Relaxed structures from a DFT study of a Si vacancy near the interface of SiO2 on Si(001) (model 3)

They can include metastable forms and reference structures, such as a clean host or a free molecule. Learned potentials proposed many of the starting structures, and made any amorphous part.

A periodic cell (H6O69Si132, charge -2), relaxed in r2SCAN:
207
Lattice="10.8886 0 0 0 10.8886 0 0.5359 0.1607 30.0152" pbc="T T T"
O 2.847 8 0.055
O 8.26 2.701 0.265
Si 3.785 9.305 0.494
Si 1.626 7.034 0.604
Si 4.317 4.054 0.688
Si 7.2 1.563 0.821
Si 9.438 3.723 0.849
Si 7.407 7.473 0.773
Si 9.163 9.162 0.797
H 2.637 1.345 1.052
Si 2.112 10.873 1.104
Si 2.768 5.393 1.896
Si 8.291 5.538 1.914
Si 5.49 8.333 1.93
Si 0.156 2.538 2.006
Si 0.076 8.193 1.986
Si 5.576 2.701 2.112
Si 8.301 10.893 2.149
Si 1.416 9.768 3.145
Si 4.174 6.835 3.23
Si 4.09 1.228 3.258
Si 1.407 4.046 3.307
Si 6.914 4.2 3.336
Si 9.671 6.784 3.359
Si 6.805 9.626 3.427
Si 9.637 1.427 3.458
Si 2.816 8.324 4.508
Si 2.872 2.73 4.622
Si 0.115 0.055 4.729
Si 8.251 2.812 4.725
Si 0.162 5.468 4.718
Si 5.516 5.524 4.682
Si 8.259 8.201 4.663
Si 5.518 0.145 4.767
Si 1.496 1.424 6.045
Si 4.16 4.138 6.021
Si 1.504 6.935 5.978
Si 4.168 9.585 6.02
Si 9.628 9.565 6.046
Si 6.913 1.458 6.107
Si 9.658 4.13 6.072
Si 6.904 6.861 6.053
Si 2.822 0.046 7.406
Si 8.294 0.072 7.42
Si 5.533 2.815 7.421
Si 11.015 2.759 7.426
Si 2.845 5.55 7.375
Si 8.28 5.491 7.407
Si 5.534 8.233 7.4
Si 11.009 8.219 7.391
Si 1.495 4.152 8.746
Si 4.182 1.43 8.752
Si 9.656 1.406 8.813
Si 6.925 4.142 8.788
Si 9.66 6.847 8.754
Si 4.203 6.869 8.793
Si 1.462 9.579 8.777
Si 6.904 9.603 8.763
Si 5.537 0.094 10.12
Si 2.855 2.791 10.13
Si 11.016 5.477 10.119
Si 8.278 8.208 10.087
Si 8.279 2.776 10.165
Si 5.581 5.505 10.151
Si 2.83 8.235 10.15
Si 11.017 10.926 10.168
Si 1.516 1.409 11.496
Si 6.871 1.437 11.524
Si 4.236 4.132 11.516
Si 9.672 4.134 11.515
Si 1.494 6.814 11.493
Si 6.957 6.862 11.505
Si 9.619 9.538 11.474
Si 4.186 9.635 11.496
Si 11.054 2.755 12.842
Si 10.959 8.127 12.815
Si 5.576 8.266 12.793
Si 8.212 10.885 12.795
Si 2.852 0.086 12.927
Si 2.902 5.493 12.876
Si 8.319 5.497 12.896
Si 5.556 2.812 12.968
Si 9.603 1.351 14.056
Si 1.438 9.476 14.112
Si 1.564 4.09 14.218
Si 4.284 6.931 14.191
Si 6.886 9.559 14.242
Si 6.972 4.196 14.324
Si 9.665 6.824 14.317
Si 4.202 1.447 14.375
Si 10.886 10.781 15.374
Si 8.381 2.712 15.522
Si 2.827 8.22 15.516
Si 11.103 5.42 15.586
Si 5.765 5.787 15.642
Si 8.262 8.223 15.632
Si 5.585 10.935 15.67
Si 3.044 3.005 15.757
O 1.067 0.894 16.119
Si 10.117 3.668 16.783
Si 7.272 1.181 16.911
Si 4.221 4.658 16.863
Si 1.801 6.596 16.871
Si 4.025 9.661 16.908
Si 9.404 9.785 16.893
Si 6.92 7.153 17.249
Si 0.824 2.024 17.251
O 2.336 2.632 17.256
O 3.021 5.644 17.426
O 8.357 10.943 17.436
H 3.12 10.589 17.645
O 6.747 2.016 18.219
O 5.008 4.036 18.156
H 9.722 4.04 18.155
O 1.085 7.246 18.186
O 9.992 9.024 18.234
Si 5.413 8.559 18.396
O 11.211 1.226 18.575
Si 6.311 3.426 18.879
O 7.558 4.472 18.893
O 9.57 6.452 18.923
Si 10.622 7.696 18.931
Si 7.995 6.036 19.123
O 6.066 9.808 19.277
O 4.803 7.532 19.543
Si 10.96 1.214 20.166
O 5.874 3.137 20.394
O 11.049 8.105 20.438
O 9.378 1.169 20.565
O 0.736 2.565 20.715
O 7.773 6.296 20.731
O 4.738 0.77 20.774
Si 5.729 10.385 20.759
O 0.731 10.736 20.763
O 3.32 2.908 21.083
Si 4.622 7.652 21.153
Si 4.796 2.315 21.265
O 1.677 4.93 21.404
Si 10.959 9.395 21.406
O 7.095 10.898 21.436
O 3.101 7.243 21.513
Si 1.845 3.314 21.61
O 4.995 9.181 21.574
Si 8.657 0.239 21.696
O 9.383 9.682 21.668
O 5.575 6.646 21.974
Si 7.072 6.082 22.187
Si 2.411 6.032 22.338
O 7.055 4.525 22.662
O 5.335 2.462 22.785
O 0.802 9.091 22.801
O 8.864 0.924 23.137
O 1.556 2.821 23.114
O 3.556 5.204 23.126
O 1.401 6.629 23.434
O 7.764 6.946 23.368
Si 6.303 3.453 23.637
H 1.982 3.241 23.87
Si 0.709 7.984 23.978
O 10.079 7.619 24.305
O 7.325 2.532 24.485
Si 8.181 1.153 24.587
O 5.402 4.291 24.686
Si 3.991 5.072 24.675
Si 8.613 7.151 24.741
O 7.233 10.751 24.9
O 2.794 4.19 25.324
O 4.144 6.534 25.321
O 1.432 8.549 25.278
O 8.66 5.731 25.53
O 9.359 1.31 25.687
O 8.021 8.337 25.682
O 5.509 8.779 25.769
H 2.919 10.51 25.833
Si 6.945 9.528 25.948
O 0.763 2.704 26.082
Si 2.213 9.373 26.435
Si 4.613 7.6 26.458
Si 2.036 3.548 26.612
Si 10.248 2.18 26.74
O 9.381 3.535 27.016
Si 8.959 5.109 27.014
O 3.298 8.322 27.058
O 3.079 2.553 27.324
O 7.005 10.229 27.403
O 5.258 4.082 27.46
O 1.146 9.904 27.51
O 1.618 4.759 27.578
O 10.18 6.003 27.619
O 5.445 6.754 27.559
O 5.327 1.411 27.817
O 7.601 5.253 27.867
O 10.664 1.237 28
Si 4.495 2.772 28.077
Si 6.019 5.352 28.16
Si 6.154 0.184 28.51
Si 0.535 5.489 28.546
Si 11.314 10.766 28.691
O 5.125 10.02 29.169
O 1.313 6.682 29.291
H 7.658 7.394 29.346
O 10.09 9.889 29.292
O 7.17 0.874 29.54
O 10.796 4.414 29.54
O 4.204 3.128 29.623
O 5.743 5.258 29.749
O 1.511 11.011 29.857

A periodic cell (H6O69Si132), relaxed in r2SCAN:
207
Lattice="10.8886 0 0 0 10.8886 0 0.5359 0.1607 30.0152" pbc="T T T"
O 2.871 8.13 0.139
O 8.331 2.685 0.244
H 3.373 1.092 0.508
Si 1.607 7.194 0.635
Si 9.01 9.084 0.619
Si 4.072 9.172 0.597
Si 4.237 4.181 0.654
Si 7.449 7.262 0.721
Si 7.207 1.588 0.762
Si 9.557 3.625 0.823
Si 0.871 0.104 1.39
Si 3.181 0.177 1.665
Si 0.066 8.596 1.843
Si 2.706 5.463 1.929
Si 5.635 2.84 2.014
Si 8.505 5.503 1.955
Si 5.611 8.07 1.983
Si 8.221 10.815 2.079
Si 0.096 2.316 2.153
Si 4.282 1.4 3.35
Si 1.44 3.969 3.295
Si 7.022 4.201 3.343
Si 4.102 6.819 3.322
Si 9.819 6.976 3.324
Si 6.817 9.514 3.419
Si 9.629 1.122 3.562
Si 2.853 2.706 4.699
Si 0.163 5.45 4.668
Si 5.544 5.48 4.726
Si 8.292 8.17 4.703
Si 2.725 8.296 4.699
Si 8.283 2.703 4.764
Si 0.278 10.661 4.801
Si 5.536 10.906 4.779
Si 1.498 1.32 6.076
Si 6.917 1.369 6.124
Si 4.215 4.072 6.069
Si 9.672 4.095 6.056
Si 1.518 6.799 6.059
Si 6.931 6.819 6.081
Si 4.157 9.53 6.094
Si 9.665 9.47 6.127
Si 0.137 2.717 7.426
Si 2.879 5.446 7.445
Si 8.292 5.427 7.43
Si 5.564 8.181 7.442
Si 5.56 2.728 7.467
Si 11.011 8.094 7.464
Si 2.84 10.891 7.481
Si 8.308 10.893 7.46
Si 4.2 1.372 8.813
Si 9.665 1.367 8.822
Si 1.509 4.066 8.794
Si 6.943 4.08 8.815
Si 4.227 6.812 8.825
Si 9.655 6.755 8.818
Si 1.47 9.501 8.806
Si 6.921 9.542 8.813
Si 8.286 8.139 10.133
Si 2.868 2.726 10.184
Si 8.294 2.724 10.197
Si 5.599 5.446 10.182
Si 11.029 5.401 10.164
Si 2.844 8.173 10.184
Si 5.553 10.922 10.167
Si 11.02 10.87 10.178
Si 1.517 1.343 11.528
Si 4.245 4.085 11.548
Si 1.502 6.758 11.522
Si 6.961 6.804 11.546
Si 9.624 9.49 11.497
Si 4.194 9.576 11.533
Si 6.881 1.391 11.553
Si 9.68 4.074 11.559
Si 10.963 8.08 12.833
Si 5.58 8.212 12.831
Si 8.214 10.834 12.817
Si 11.061 2.696 12.877
Si 2.909 5.447 12.906
Si 8.327 5.446 12.932
Si 5.567 2.769 12.994
Si 2.855 10.916 12.958
Si 9.595 1.302 14.078
Si 1.435 9.424 14.136
Si 1.567 4.048 14.241
Si 4.281 6.885 14.223
Si 9.668 6.788 14.34
Si 6.889 9.518 14.268
Si 4.207 1.406 14.39
Si 6.972 4.155 14.357
Si 10.889 10.745 15.389
Si 8.382 2.671 15.543
Si 2.817 8.171 15.538
Si 11.107 5.387 15.605
Si 5.77 5.757 15.67
Si 8.27 8.193 15.653
Si 5.585 10.9 15.69
Si 3.056 2.971 15.771
O 1.075 0.891 16.076
Si 10.115 3.641 16.796
Si 7.271 1.149 16.939
Si 4.224 4.627 16.887
Si 1.794 6.559 16.909
Si 4.004 9.632 16.905
Si 9.412 9.759 16.917
Si 0.829 1.998 17.234
O 2.345 2.596 17.26
Si 6.919 7.136 17.27
O 3.017 5.605 17.445
O 8.353 10.906 17.448
H 3.093 10.566 17.625
O 6.758 1.997 18.238
O 5.017 4.005 18.167
H 9.714 4.012 18.165
O 1.077 7.206 18.221
O 9.995 8.993 18.247
Si 5.388 8.545 18.399
O 11.197 1.176 18.528
Si 6.318 3.405 18.903
O 7.559 4.459 18.923
O 9.56 6.433 18.962
Si 10.617 7.673 18.966
Si 7.983 6.026 19.151
O 5.999 9.828 19.251
O 4.791 7.519 19.545
Si 10.922 1.221 20.117
O 5.864 3.117 20.41
O 9.332 1.172 20.479
O 11.029 8.117 20.465
O 0.679 2.595 20.635
O 7.721 6.327 20.742
Si 5.662 10.408 20.735
O 0.7 10.764 20.746
O 4.667 0.789 20.771
O 3.265 2.957 20.992
Si 4.722 2.34 21.242
Si 4.574 7.672 21.151
O 1.605 4.962 21.344
Si 10.927 9.434 21.4
O 7.043 10.911 21.381
Si 1.787 3.344 21.531
O 3.044 7.271 21.482
Si 8.603 0.27 21.625
O 4.934 9.205 21.552
O 9.35 9.723 21.659
O 5.523 6.689 22.005
Si 7.017 6.112 22.195
Si 2.326 6.063 22.285
O 6.983 4.55 22.643
O 5.193 2.528 22.784
O 0.778 9.158 22.798
O 8.773 1.018 23.041
O 1.512 2.835 23.036
O 3.464 5.237 23.09
O 1.302 6.658 23.375
O 7.722 6.946 23.395
Si 6.194 3.505 23.611
H 1.966 3.238 23.782
Si 0.663 8.027 23.942
O 10.024 7.73 24.295
Si 8.083 1.211 24.484
O 7.197 2.566 24.459
Si 3.908 5.134 24.632
O 5.333 4.382 24.67
Si 8.579 7.222 24.743
O 7.171 10.782 24.806
O 2.743 4.22 25.299
O 4.022 6.602 25.283
O 1.415 8.54 25.253
O 9.275 1.406 25.562
O 8.712 5.839 25.593
O 7.949 8.394 25.68
O 5.434 8.831 25.732
H 2.806 10.581 25.828
Si 6.869 9.591 25.877
O 0.677 2.782 26.068
Si 4.527 7.657 26.409
Si 2.138 9.409 26.404
Si 10.133 2.249 26.637
Si 1.957 3.624 26.577
O 9.302 3.594 27.018
Si 8.905 5.168 27.056
O 3.246 8.402 27.065
O 6.916 10.349 27.313
O 2.954 2.621 27.353
O 5.187 4.076 27.473
O 1.564 4.883 27.509
O 5.353 6.78 27.5
O 1.028 9.906 27.471
O 7.506 5.282 27.844
O 10.447 1.24 27.871
O 10.075 5.993 27.851
O 5.147 1.412 27.969
Si 4.363 2.819 28.112
Si 5.926 5.389 28.104
Si 6.119 0.219 28.5
Si 11.054 10.769 28.529
Si 0.55 5.513 28.599
O 9.846 9.845 29.112
O 5.277 9.943 29.245
H 7.586 7.183 29.335
O 1.312 6.722 29.366
O 7.185 0.943 29.472
O 4.041 3.282 29.639
O 11.027 4.325 29.613
O 5.654 5.357 29.71
O 1.143 0.263 29.768

A periodic cell (H6O69Si132, charge -4), relaxed in r2SCAN:
207
Lattice="10.8886 0 0 0 10.8886 0 0.5359 0.1607 30.0152" pbc="T T T"
O 8.304 2.716 0.246
O 2.749 8.247 0.222
Si 1.315 1.285 0.743
Si 4.353 4.216 0.732
Si 7.218 1.603 0.822
Si 1.553 7.246 0.794
Si 7.374 7.411 0.832
Si 9.096 9.094 0.801
Si 3.792 9.405 0.814
Si 9.405 3.793 0.866
Si 2.762 5.503 1.951
Si 8.307 5.541 1.992
Si 5.511 8.266 2.021
Si 5.642 2.807 2.089
Si 8.289 10.873 2.12
Si 2.587 0.014 2.249
Si 0.041 2.624 2.165
Si 0.048 8.472 2.208
Si 4.202 1.373 3.324
Si 1.49 4.064 3.366
Si 7.022 4.136 3.422
Si 9.725 6.812 3.379
Si 4.115 6.887 3.373
Si 9.86 1.055 3.497
Si 6.861 9.568 3.461
Si 0.727 10.253 4.158
Si 8.419 2.617 4.713
Si 2.871 2.7 4.729
Si 5.557 5.484 4.734
Si 8.309 8.15 4.728
Si 2.649 8.35 4.729
Si 5.524 0.038 4.782
Si 0.173 5.436 4.752
Si 1.506 1.126 5.884
Si 9.87 9.497 5.901
Si 6.986 1.348 6.089
Si 9.726 4.011 6.082
Si 4.243 4.066 6.078
Si 1.558 6.785 6.107
Si 6.961 6.796 6.1
Si 4.196 9.487 6.104
Si 0.212 2.57 7.338
Si 8.427 10.822 7.329
Si 5.625 2.713 7.432
Si 8.34 5.386 7.416
Si 0.135 8.113 7.419
Si 2.869 10.878 7.432
Si 2.9 5.407 7.457
Si 5.599 8.155 7.451
Si 1.536 3.978 8.748
Si 4.249 1.346 8.769
Si 9.701 1.308 8.774
Si 6.986 4.055 8.808
Si 9.7 6.741 8.787
Si 4.252 6.785 8.83
Si 1.503 9.486 8.775
Si 7.009 9.521 8.755
Si 2.915 2.688 10.145
Si 8.339 2.677 10.149
Si 0.18 5.348 10.102
Si 8.327 8.111 10.099
Si 11.047 10.832 10.144
Si 5.612 10.897 10.102
Si 5.636 5.42 10.158
Si 2.863 8.152 10.152
Si 1.551 1.312 11.481
Si 6.912 1.366 11.524
Si 9.712 4.042 11.512
Si 4.277 4.056 11.512
Si 1.53 6.715 11.484
Si 6.993 6.787 11.52
Si 9.658 9.457 11.475
Si 4.227 9.567 11.475
Si 11.094 2.671 12.803
Si 2.945 5.416 12.845
Si 10.989 8.048 12.781
Si 5.596 8.2 12.765
Si 8.252 10.803 12.764
Si 5.588 2.745 12.939
Si 8.355 5.415 12.867
Si 2.888 10.888 12.894
Si 9.642 1.27 14.02
Si 1.458 9.404 14.081
Si 1.605 4.013 14.173
Si 4.293 6.881 14.166
Si 6.898 9.503 14.211
Si 4.211 1.396 14.335
Si 7 4.128 14.3
Si 9.685 6.758 14.285
Si 10.89 10.698 15.318
Si 8.407 2.637 15.445
Si 11.138 5.362 15.51
Si 2.831 8.153 15.469
Si 5.783 5.737 15.582
Si 8.261 8.149 15.579
Si 5.602 10.892 15.615
Si 3.062 2.949 15.704
O 1.048 0.795 16.133
Si 10.115 3.636 16.695
Si 4.236 4.614 16.799
Si 1.807 6.533 16.83
Si 4.026 9.614 16.83
Si 9.396 9.717 16.82
Si 7.294 1.135 16.855
Si 0.811 1.997 17.182
O 2.336 2.575 17.204
Si 6.912 7.103 17.217
O 3.035 5.589 17.397
O 8.359 10.878 17.398
H 3.133 10.535 17.593
O 5.032 4.002 18.105
H 9.708 4.019 18.064
O 6.792 1.987 18.184
O 1.074 7.157 18.169
O 9.996 8.974 18.183
Si 5.385 8.519 18.335
O 11.182 1.291 18.565
Si 6.327 3.391 18.831
O 7.566 4.443 18.945
Si 10.62 7.659 18.893
O 9.555 6.428 18.978
Si 7.969 6.025 19.11
O 5.994 9.796 19.236
O 4.755 7.526 19.522
Si 10.894 1.258 20.133
O 5.842 3.1 20.346
O 11.047 8.124 20.401
O 9.309 1.2 20.543
O 4.643 0.784 20.737
O 7.703 6.329 20.727
Si 5.638 10.398 20.691
O 0.665 10.777 20.726
O 0.645 2.592 20.762
O 3.247 2.966 21.009
Si 4.547 7.68 21.115
Si 4.715 2.338 21.194
Si 10.902 9.425 21.339
O 1.578 4.964 21.435
O 7.007 10.905 21.375
O 3.022 7.273 21.49
O 4.895 9.215 21.533
Si 8.57 0.241 21.632
Si 1.787 3.346 21.601
O 9.317 9.693 21.593
O 5.499 6.71 21.989
Si 6.996 6.136 22.172
Si 2.308 6.095 22.333
O 5.202 2.519 22.736
O 6.943 4.579 22.651
O 0.732 9.172 22.76
O 8.726 0.888 23.102
O 1.579 2.837 23.12
O 3.448 5.28 23.143
O 1.296 6.719 23.425
O 7.696 6.974 23.384
Si 6.168 3.501 23.592
H 1.98 3.297 23.866
Si 0.624 8.094 23.954
O 9.98 7.792 24.295
O 7.196 2.571 24.418
Si 8.085 1.222 24.544
O 5.278 4.322 24.67
Si 3.889 5.14 24.684
Si 8.54 7.253 24.745
O 7.167 10.851 25.03
O 4.056 6.597 25.338
O 1.351 8.663 25.257
O 2.678 4.293 25.354
O 9.323 1.514 25.537
O 8.702 5.858 25.563
O 7.895 8.403 25.702
O 5.384 8.861 25.733
H 2.805 10.618 25.896
Si 6.818 9.592 26.01
O 0.713 2.807 26.26
Si 4.507 7.688 26.456
Si 2.096 9.463 26.459
Si 10.119 2.29 26.72
Si 1.997 3.686 26.704
O 9.284 3.651 27.031
Si 8.946 5.244 27.057
O 3.188 8.404 27.063
O 3.099 2.722 27.363
O 5.288 4.202 27.465
O 1.017 9.981 27.534
O 6.771 10.183 27.515
O 5.369 6.878 27.559
O 1.638 4.93 27.659
O 10.171 6.082 27.726
O 5.301 1.499 27.833
O 10.308 1.199 27.898
O 7.572 5.438 27.865
Si 4.531 2.896 28.101
Si 5.993 5.5 28.172
Si 6.043 0.268 28.62
Si 10.98 10.772 28.628
Si 0.546 5.615 28.665
O 9.883 9.737 29.205
H 7.623 7.339 29.409
O 7.184 0.952 29.515
O 1.257 6.821 29.457
O 4.96 10.306 29.459
O 10.86 4.445 29.597
H 2.375 2.292 29.682
O 4.343 3.247 29.656
O 5.731 5.429 29.759
O 0.956 0.343 29.887

A periodic cell (H6O69Si132, charge -3, net moment 1 μB), relaxed in r2SCAN:
207
Lattice="10.8886 0 0 0 10.8886 0 0.5359 0.1607 30.0152" pbc="T T T"
O 8.302 2.719 0.239
O 2.749 8.245 0.221
Si 1.308 1.282 0.733
Si 4.35 4.215 0.715
Si 7.216 1.602 0.804
Si 9.406 3.795 0.848
Si 1.553 7.243 0.782
Si 7.376 7.41 0.814
Si 9.093 9.097 0.785
Si 3.792 9.401 0.809
Si 2.763 5.5 1.939
Si 8.307 5.542 1.976
Si 5.515 8.261 2.009
Si 5.638 2.804 2.073
Si 8.288 10.876 2.106
Si 2.583 0.018 2.246
Si 0.04 2.63 2.152
Si 0.043 8.467 2.195
Si 4.203 1.374 3.319
Si 1.493 4.062 3.354
Si 7.025 4.128 3.404
Si 9.723 6.808 3.369
Si 4.124 6.876 3.357
Si 6.865 9.565 3.446
Si 9.867 1.051 3.475
Si 0.75 10.244 4.086
Si 8.425 2.609 4.7
Si 2.871 2.7 4.722
Si 0.174 5.434 4.741
Si 5.564 5.474 4.723
Si 8.312 8.149 4.721
Si 2.66 8.336 4.712
Si 5.528 0.032 4.771
Si 1.506 1.12 5.863
Si 9.878 9.5 5.878
Si 6.991 1.341 6.076
Si 9.73 4.005 6.069
Si 4.248 4.06 6.068
Si 1.561 6.781 6.094
Si 6.966 6.789 6.085
Si 4.199 9.479 6.089
Si 0.218 2.562 7.326
Si 8.433 10.815 7.317
Si 5.629 2.705 7.423
Si 2.902 5.402 7.448
Si 8.345 5.38 7.406
Si 0.139 8.114 7.403
Si 5.604 8.147 7.439
Si 2.869 10.874 7.416
Si 1.537 3.972 8.736
Si 7.013 9.516 8.741
Si 4.249 1.338 8.757
Si 9.703 1.304 8.761
Si 6.986 4.053 8.797
Si 9.706 6.74 8.771
Si 4.253 6.782 8.818
Si 1.505 9.485 8.764
Si 2.917 2.681 10.141
Si 8.34 2.674 10.145
Si 0.181 5.349 10.097
Si 8.33 8.107 10.094
Si 2.865 8.15 10.149
Si 11.051 10.832 10.14
Si 5.615 10.89 10.098
Si 5.634 5.417 10.156
Si 1.553 1.309 11.483
Si 6.917 1.359 11.517
Si 9.714 4.04 11.508
Si 4.277 4.051 11.511
Si 1.531 6.715 11.48
Si 6.995 6.783 11.515
Si 9.662 9.454 11.468
Si 4.233 9.559 11.476
Si 11.095 2.669 12.815
Si 10.993 8.045 12.788
Si 5.602 8.193 12.777
Si 8.254 10.8 12.772
Si 5.593 2.739 12.945
Si 2.944 5.413 12.854
Si 8.358 5.412 12.876
Si 2.89 10.884 12.903
Si 9.638 1.273 14.03
Si 1.46 9.4 14.09
Si 1.599 4.016 14.187
Si 4.299 6.871 14.175
Si 6.906 9.498 14.221
Si 4.22 1.388 14.345
Si 6.998 4.128 14.307
Si 9.687 6.758 14.294
Si 10.897 10.703 15.335
Si 8.406 2.639 15.468
Si 11.135 5.363 15.535
Si 2.834 8.148 15.485
Si 5.784 5.731 15.605
Si 8.268 8.15 15.601
Si 5.607 10.885 15.633
Si 3.064 2.944 15.72
O 1.058 0.806 16.131
Si 10.121 3.631 16.719
Si 4.237 4.606 16.821
Si 4.026 9.612 16.845
Si 9.406 9.719 16.844
Si 7.296 1.132 16.879
Si 1.809 6.532 16.854
Si 0.818 1.991 17.202
O 2.341 2.573 17.218
Si 6.913 7.107 17.234
O 3.035 5.583 17.409
O 8.366 10.879 17.41
H 3.127 10.539 17.593
O 5.035 3.992 18.118
H 9.711 4.014 18.087
O 6.793 1.984 18.2
O 1.079 7.159 18.187
O 10.005 8.973 18.197
Si 5.385 8.524 18.355
O 11.182 1.269 18.567
Si 6.331 3.388 18.852
O 7.57 4.444 18.938
Si 10.625 7.658 18.916
O 9.558 6.427 18.979
Si 7.974 6.021 19.127
O 5.993 9.804 19.24
O 4.757 7.526 19.529
Si 10.901 1.253 20.143
O 5.852 3.103 20.363
O 11.047 8.122 20.42
O 9.316 1.2 20.549
O 4.647 0.79 20.741
O 0.659 2.595 20.743
O 7.703 6.324 20.735
Si 5.64 10.403 20.702
O 0.673 10.774 20.734
O 3.255 2.975 21.008
Si 4.546 7.681 21.127
Si 4.718 2.342 21.208
O 1.578 4.967 21.43
Si 10.907 9.428 21.359
O 7.014 10.907 21.375
O 3.02 7.277 21.492
O 4.898 9.217 21.536
Si 8.575 0.245 21.642
Si 1.791 3.35 21.596
O 9.322 9.697 21.606
O 5.501 6.709 21.992
Si 6.996 6.134 22.184
Si 2.306 6.096 22.334
O 5.203 2.518 22.749
O 6.944 4.578 22.659
O 0.74 9.175 22.776
O 8.723 0.899 23.108
O 1.575 2.834 23.11
O 3.45 5.281 23.138
O 1.295 6.717 23.427
O 7.696 6.979 23.386
Si 6.169 3.503 23.605
H 1.97 3.29 23.862
Si 0.626 8.089 23.964
O 9.981 7.791 24.299
O 7.194 2.574 24.434
Si 8.082 1.224 24.552
O 5.277 4.329 24.676
Si 3.885 5.141 24.681
Si 8.541 7.254 24.748
O 7.165 10.85 25.032
O 2.672 4.289 25.344
O 4.043 6.597 25.34
O 1.351 8.651 25.271
O 9.319 1.508 25.547
O 8.7 5.855 25.561
O 7.895 8.401 25.708
O 5.383 8.856 25.722
H 2.803 10.619 25.886
Si 6.814 9.587 26.005
O 0.708 2.809 26.258
Si 4.504 7.688 26.451
Si 2.101 9.465 26.459
Si 10.117 2.291 26.722
Si 1.994 3.688 26.695
O 9.282 3.651 27.037
Si 8.943 5.243 27.054
O 3.196 8.413 27.07
O 3.095 2.723 27.358
O 5.288 4.201 27.462
O 1.028 9.988 27.54
O 6.757 10.172 27.514
O 5.368 6.878 27.556
O 1.641 4.935 27.651
O 10.167 6.084 27.725
O 5.296 1.498 27.828
O 10.312 1.206 27.906
O 7.572 5.44 27.867
Si 4.528 2.896 28.09
Si 5.992 5.501 28.164
Si 6.038 0.267 28.611
Si 10.98 10.774 28.623
Si 0.546 5.616 28.653
O 9.882 9.733 29.195
H 7.626 7.34 29.392
O 7.186 0.949 29.503
O 1.253 6.821 29.455
O 4.956 10.319 29.47
O 4.337 3.244 29.649
O 10.868 4.444 29.589
H 2.385 2.271 29.668
O 5.729 5.43 29.754
O 0.942 0.333 29.901
